Relaxed structures from a DFT study of MoO2I2 adsorbed on Si-terminated tetragonal MoSi2(112)

They can include metastable forms and reference structures, such as a clean host or a free molecule. Learned potentials proposed many of the starting structures, and made any amorphous part.

A slab (I2Mo25O2Si60, net moment 0.5 μB), relaxed in rev-vdW-DF2 with the first 48 atoms held:
89
Lattice="12.8556 0 0 -3.222 9.6417 0 0 0 25" pbc="T T F"
Si 3.178 3.18 6
Si 9.606 3.18 6
Si -0.039 6.394 6
Si 6.389 6.394 6
Si 3.172 9.608 6
Si 9.6 9.608 6
Si 5.609 2.397 6.673
Si 12.036 2.397 6.673
Si 2.392 5.611 6.673
Si 8.82 5.611 6.673
Si -0.825 8.825 6.673
Si 5.603 8.825 6.673
Mo 1.581 1.583 7.321
Mo 8.009 1.583 7.321
Mo 4.793 4.797 7.321
Mo 11.22 4.797 7.321
Mo 1.576 8.011 7.321
Mo 8.004 8.011 7.321
Si 3.982 0.769 7.968
Si 10.41 0.769 7.968
Si 0.765 3.983 7.968
Si 7.193 3.983 7.968
Si 3.977 7.197 7.968
Si 10.404 7.197 7.968
Si 3.196 3.199 8.641
Si 9.624 3.199 8.641
Si -0.02 6.413 8.641
Si 6.407 6.413 8.641
Si 3.191 9.627 8.641
Si 9.619 9.627 8.641
Mo 5.597 2.385 9.289
Mo 12.024 2.385 9.289
Mo 2.38 5.599 9.289
Mo 8.808 5.599 9.289
Mo -0.836 8.813 9.289
Mo 5.591 8.813 9.289
Si 1.57 1.571 9.937
Si 7.997 1.571 9.937
Si 4.781 4.785 9.937
Si 11.209 4.785 9.937
Si 1.564 7.999 9.937
Si 7.992 7.999 9.937
Si 4 0.787 10.609
Si 10.428 0.787 10.609
Si 0.784 4.001 10.609
Si 7.212 4.001 10.609
Si 3.995 7.215 10.609
Si 10.423 7.215 10.609
Mo 3.182 3.186 11.256
Mo 9.613 3.219 11.274
Mo -0.033 6.407 11.264
Mo 6.407 6.412 11.301
Mo 3.194 9.609 11.285
Mo 9.608 9.611 11.277
Si 5.619 2.371 11.84
Si 12.042 2.401 11.844
Si 2.385 5.614 11.85
Si -0.82 8.826 11.844
Si 8.794 5.633 11.863
Si 5.618 8.801 11.866
Si 4.738 4.752 12.639
Si 7.995 8.068 12.648
Si 1.586 1.613 12.709
Si 8.015 1.574 12.719
Si 11.223 4.819 12.698
Si 1.569 8.001 12.732
Mo 10.45 0.814 13.12
Mo 7.218 3.979 13.143
Mo 4.023 0.807 13.17
Mo 0.793 4.032 13.173
Mo 4.03 7.201 13.183
Mo 10.414 7.228 13.2
Si -0.013 0.064 13.896
Si 3.126 3.196 13.878
Si 9.595 3.152 13.87
Si -0.061 6.422 13.864
Si 3.119 9.631 13.882
Si 6.228 6.193 13.95
Si 5.489 2.631 14.308
Si 8.832 5.606 14.349
Si 2.374 5.74 14.332
Si -0.808 8.942 14.321
Si 11.974 2.55 14.389
Si 5.423 9.118 14.402
O 7.512 6.484 15.177
Mo 8.006 8.518 15.331
O 6.107 8.778 15.865
I 11.669 1.435 16.797
I 10.101 7.619 16.829

A slab (I2Mo25O2Si60), relaxed in rev-vdW-DF2 with the first 48 atoms held:
89
Lattice="12.8556 0 0 -3.222 9.6417 0 0 0 25" pbc="T T F"
Si 3.178 3.18 6
Si 9.606 3.18 6
Si -0.039 6.394 6
Si 6.389 6.394 6
Si 3.172 9.608 6
Si 9.6 9.608 6
Si 5.609 2.397 6.673
Si 12.036 2.397 6.673
Si 2.392 5.611 6.673
Si 8.82 5.611 6.673
Si -0.825 8.825 6.673
Si 5.603 8.825 6.673
Mo 1.581 1.583 7.321
Mo 8.009 1.583 7.321
Mo 4.793 4.797 7.321
Mo 11.22 4.797 7.321
Mo 1.576 8.011 7.321
Mo 8.004 8.011 7.321
Si 3.982 0.769 7.968
Si 10.41 0.769 7.968
Si 0.765 3.983 7.968
Si 7.193 3.983 7.968
Si 3.977 7.197 7.968
Si 10.404 7.197 7.968
Si 3.196 3.199 8.641
Si 9.624 3.199 8.641
Si -0.02 6.413 8.641
Si 6.407 6.413 8.641
Si 3.191 9.627 8.641
Si 9.619 9.627 8.641
Mo 5.597 2.385 9.289
Mo 12.024 2.385 9.289
Mo 2.38 5.599 9.289
Mo 8.808 5.599 9.289
Mo -0.836 8.813 9.289
Mo 5.591 8.813 9.289
Si 1.57 1.571 9.937
Si 7.997 1.571 9.937
Si 4.781 4.785 9.937
Si 11.209 4.785 9.937
Si 1.564 7.999 9.937
Si 7.992 7.999 9.937
Si 4 0.787 10.609
Si 10.428 0.787 10.609
Si 0.784 4.001 10.609
Si 7.212 4.001 10.609
Si 3.995 7.215 10.609
Si 10.423 7.215 10.609
Mo 9.613 9.619 11.248
Mo 3.188 3.189 11.284
Mo 9.629 3.193 11.286
Mo -0.03 6.423 11.279
Mo 6.4 6.409 11.26
Mo 3.192 9.619 11.254
Si 8.828 5.608 11.848
Si 5.602 8.829 11.844
Si 5.609 2.398 11.855
Si 12.054 2.38 11.852
Si 2.394 5.611 11.859
Si -0.839 8.841 11.855
Si 1.576 1.571 12.607
Si 4.792 4.795 12.731
Si 11.22 4.804 12.728
Si 1.584 8.003 12.741
Si 7.98 7.999 12.685
Si 7.989 1.578 12.759
Mo 4.008 0.795 13.124
Mo 0.797 3.996 13.126
Mo 10.451 0.795 13.168
Mo 7.213 4.018 13.156
Mo -2.416 7.236 13.171
Mo 4.006 7.232 13.158
Si 9.571 9.58 13.836
Si 3.153 3.142 13.948
Si 9.55 3.215 13.886
Si 0.012 6.328 13.877
Si 6.352 6.395 13.87
Si 3.141 9.62 13.859
Si 8.764 5.776 14.308
Si 5.612 8.907 14.307
Si 5.649 2.449 14.449
Si 11.92 2.609 14.394
Si -0.595 8.701 14.399
Si 2.532 5.583 14.459
Mo 1.52 1.525 15.174
O -0.095 2.278 15.845
O -0.941 9.554 15.839
I 5.672 2.396 16.964
I 2.444 5.586 16.977

A slab (I2Mo25O2Si60), relaxed in rev-vdW-DF2 with the first 48 atoms held:
89
Lattice="12.8556 0 0 -3.222 9.6417 0 0 0 25" pbc="T T F"
Si 3.178 3.18 6
Si 9.606 3.18 6
Si -0.039 6.394 6
Si 6.389 6.394 6
Si 3.172 9.608 6
Si 9.6 9.608 6
Si 5.609 2.397 6.673
Si 12.036 2.397 6.673
Si 2.392 5.611 6.673
Si 8.82 5.611 6.673
Si -0.825 8.825 6.673
Si 5.603 8.825 6.673
Mo 1.581 1.583 7.321
Mo 8.009 1.583 7.321
Mo 4.793 4.797 7.321
Mo 11.22 4.797 7.321
Mo 1.576 8.011 7.321
Mo 8.004 8.011 7.321
Si 3.982 0.769 7.968
Si 10.41 0.769 7.968
Si 0.765 3.983 7.968
Si 7.193 3.983 7.968
Si 3.977 7.197 7.968
Si 10.404 7.197 7.968
Si 3.196 3.199 8.641
Si 9.624 3.199 8.641
Si -0.02 6.413 8.641
Si 6.407 6.413 8.641
Si 3.191 9.627 8.641
Si 9.619 9.627 8.641
Mo 5.597 2.385 9.289
Mo 12.024 2.385 9.289
Mo 2.38 5.599 9.289
Mo 8.808 5.599 9.289
Mo -0.836 8.813 9.289
Mo 5.591 8.813 9.289
Si 1.57 1.571 9.937
Si 7.997 1.571 9.937
Si 4.781 4.785 9.937
Si 11.209 4.785 9.937
Si 1.564 7.999 9.937
Si 7.992 7.999 9.937
Si 4 0.787 10.609
Si 10.428 0.787 10.609
Si 0.784 4.001 10.609
Si 7.212 4.001 10.609
Si 3.995 7.215 10.609
Si 10.423 7.215 10.609
Mo 3.189 3.191 11.264
Mo 9.614 3.187 11.276
Mo -0.028 6.406 11.258
Mo 6.398 6.4 11.265
Mo 3.196 9.627 11.289
Mo 9.577 9.609 11.264
Si 2.385 5.602 11.84
Si 8.82 5.613 11.839
Si -0.825 8.835 11.836
Si 5.629 2.386 11.854
Si 12.027 2.407 11.856
Si 5.63 8.796 11.864
Si 4.758 4.799 12.645
Si 7.991 7.973 12.622
Si 1.569 1.59 12.739
Si 8.013 1.598 12.726
Si 1.545 7.999 12.693
Si 11.206 4.808 12.777
Mo 3.998 7.221 13.14
Mo 4.011 0.821 13.171
Mo 10.498 0.793 13.242
Mo 0.805 4.035 13.178
Mo 7.237 4.027 13.187
Mo -2.419 7.279 13.174
Si 0.043 0.001 13.857
Si 6.258 0.014 13.876
Si 3.117 3.224 13.873
Si 9.648 3.216 13.866
Si -0.068 6.428 13.868
Si 6.229 6.246 14.054
Si 5.432 2.761 14.322
Si 2.328 5.829 14.324
Si -0.768 8.916 14.332
Si 5.253 9.085 14.298
Si -0.708 2.449 14.372
Si 8.829 5.689 14.362
O 6.629 9.507 15.144
Mo 8.116 7.999 15.205
O 6.396 7.008 15.532
I 12.731 0.147 16.835
I 9.271 5.976 16.933

A slab (I2Mo25O2Si60), relaxed in rev-vdW-DF2 with the first 48 atoms held:
89
Lattice="12.8556 0 0 -3.222 9.6417 0 0 0 25" pbc="T T F"
Si 3.178 3.18 6
Si 9.606 3.18 6
Si -0.039 6.394 6
Si 6.389 6.394 6
Si 3.172 9.608 6
Si 9.6 9.608 6
Si 5.609 2.397 6.673
Si 12.036 2.397 6.673
Si 2.392 5.611 6.673
Si 8.82 5.611 6.673
Si -0.825 8.825 6.673
Si 5.603 8.825 6.673
Mo 1.581 1.583 7.321
Mo 8.009 1.583 7.321
Mo 4.793 4.797 7.321
Mo 11.22 4.797 7.321
Mo 1.576 8.011 7.321
Mo 8.004 8.011 7.321
Si 3.982 0.769 7.968
Si 10.41 0.769 7.968
Si 0.765 3.983 7.968
Si 7.193 3.983 7.968
Si 3.977 7.197 7.968
Si 10.404 7.197 7.968
Si 3.196 3.199 8.641
Si 9.624 3.199 8.641
Si -0.02 6.413 8.641
Si 6.407 6.413 8.641
Si 3.191 9.627 8.641
Si 9.619 9.627 8.641
Mo 5.597 2.385 9.289
Mo 12.024 2.385 9.289
Mo 2.38 5.599 9.289
Mo 8.808 5.599 9.289
Mo -0.836 8.813 9.289
Mo 5.591 8.813 9.289
Si 1.57 1.571 9.937
Si 7.997 1.571 9.937
Si 4.781 4.785 9.937
Si 11.209 4.785 9.937
Si 1.564 7.999 9.937
Si 7.992 7.999 9.937
Si 4 0.787 10.609
Si 10.428 0.787 10.609
Si 0.784 4.001 10.609
Si 7.212 4.001 10.609
Si 3.995 7.215 10.609
Si 10.423 7.215 10.609
Mo 3.189 3.198 11.27
Mo 9.629 3.196 11.306
Mo -0.026 6.386 11.258
Mo 6.406 6.399 11.276
Mo 3.176 9.617 11.256
Mo 9.604 9.627 11.293
Si 5.596 2.412 11.845
Si -0.827 8.833 11.849
Si 5.601 8.812 11.849
Si 12.012 2.422 11.851
Si 2.385 5.612 11.854
Si 8.835 5.586 11.887
Si 7.953 1.52 12.649
Si -1.567 4.805 12.614
Si 1.597 1.577 12.691
Si 4.796 4.794 12.718
Si 1.621 8.035 12.704
Si 8.002 7.984 12.706
Mo 4.019 0.83 13.164
Mo 10.42 0.806 13.182
Mo 0.822 4.008 13.193
Mo 7.201 4.013 13.159
Mo -2.396 7.185 13.181
Mo 4.01 7.237 13.176
Si 0.069 6.494 13.806
Si 9.416 2.983 13.906
Si 3.217 3.155 13.867
Si 6.404 6.371 13.879
Si 9.657 9.455 13.893
Si 3.203 9.57 13.892
Si -0.526 2.045 14.245
Si 5.845 2.283 14.33
Si -0.602 8.805 14.333
Si 5.775 8.754 14.335
Si 2.655 5.487 14.393
Si 8.926 5.606 14.455
O 9.826 4.188 15.095
O -0.193 3.301 15.271
Mo -1.125 5.108 15.333
I 1.225 5.728 16.795
I 10.121 6.537 17.034

A slab (I2Mo25O2Si60), relaxed in rev-vdW-DF2 with the first 48 atoms held:
89
Lattice="12.8556 0 0 -3.222 9.6417 0 0 0 25" pbc="T T F"
Si 3.178 3.18 6
Si 9.606 3.18 6
Si -0.039 6.394 6
Si 6.389 6.394 6
Si 3.172 9.608 6
Si 9.6 9.608 6
Si 5.609 2.397 6.673
Si 12.036 2.397 6.673
Si 2.392 5.611 6.673
Si 8.82 5.611 6.673
Si -0.825 8.825 6.673
Si 5.603 8.825 6.673
Mo 1.581 1.583 7.321
Mo 8.009 1.583 7.321
Mo 4.793 4.797 7.321
Mo 11.22 4.797 7.321
Mo 1.576 8.011 7.321
Mo 8.004 8.011 7.321
Si 3.982 0.769 7.968
Si 10.41 0.769 7.968
Si 0.765 3.983 7.968
Si 7.193 3.983 7.968
Si 3.977 7.197 7.968
Si 10.404 7.197 7.968
Si 3.196 3.199 8.641
Si 9.624 3.199 8.641
Si -0.02 6.413 8.641
Si 6.407 6.413 8.641
Si 3.191 9.627 8.641
Si 9.619 9.627 8.641
Mo 5.597 2.385 9.289
Mo 12.024 2.385 9.289
Mo 2.38 5.599 9.289
Mo 8.808 5.599 9.289
Mo -0.836 8.813 9.289
Mo 5.591 8.813 9.289
Si 1.57 1.571 9.937
Si 7.997 1.571 9.937
Si 4.781 4.785 9.937
Si 11.209 4.785 9.937
Si 1.564 7.999 9.937
Si 7.992 7.999 9.937
Si 4 0.787 10.609
Si 10.428 0.787 10.609
Si 0.784 4.001 10.609
Si 7.212 4.001 10.609
Si 3.995 7.215 10.609
Si 10.423 7.215 10.609
Mo 6.394 6.386 11.224
Mo 3.188 3.188 11.256
Mo 9.617 3.199 11.273
Mo -0.031 6.402 11.265
Mo 3.188 9.618 11.268
Mo 9.593 9.611 11.263
Si 2.379 5.594 11.819
Si 8.812 5.607 11.841
Si -0.823 8.836 11.847
Si 5.641 2.38 11.854
Si 12.027 2.412 11.869
Si 5.593 8.814 11.909
Si 7.954 7.988 12.559
Si 1.595 1.589 12.707
Si 4.788 4.799 12.67
Si 1.578 8.024 12.732
Si 8.033 1.579 12.755
Si 11.21 4.807 12.777
Mo 3.99 7.203 13.138
Mo 4.031 0.811 13.17
Mo 10.487 0.792 13.203
Mo 0.805 4.024 13.188
Mo 7.229 4.03 13.193
Mo 10.415 7.271 13.183
Si 6.429 0.068 13.879
Si 3.145 3.193 13.856
Si 9.65 3.185 13.855
Si -0.054 6.414 13.857
Si -3.159 9.615 13.877
Si 6.369 6.297 14.039
Si 5.48 2.679 14.333
Si 2.405 5.7 14.273
Si -0.687 8.845 14.336
Si -0.6 2.296 14.406
Si 8.809 5.697 14.388
Si 5.285 8.327 14.808
O 6.498 9.474 14.93
Mo 8.074 8.09 15.049
O 6.092 7.115 15.73
I 12.236 0.522 16.898
I 9.181 6.176 16.934
